Relaxed crystal structures

Cd5Se4S (Imm2), relaxed in r2SCAN+rVV10:
{"group": "Imm2", "cell": {"a": 4.277, "b": 21.401, "c": 6.048}, "sites": [["Cd", "2a", 0, 0, 0], ["Cd", "4d", 0, 0.2003, 0.0236], ["Cd", "4d", 0, 0.4041, 0.0218], ["Se", "4d", 0, 0.0979, 0.2668], ["Se", "4d", 0, 0.302, 0.2685], ["S", "2b", 0, 0.5, 0.2692]]}

Zn5Se4S (Imm2), relaxed in r2SCAN+rVV10:
{"group": "Imm2", "cell": {"a": 3.949, "b": 19.755, "c": 5.582}, "sites": [["Zn", "2a", 0, 0, 0], ["Zn", "4d", 0, 0.2002, 0.0231], ["Zn", "4d", 0, 0.4045, 0.0233], ["Se", "4d", 0, 0.0979, 0.2677], ["Se", "4d", 0, 0.3019, 0.2685], ["S", "2b", 0, 0.5, 0.2693]]}
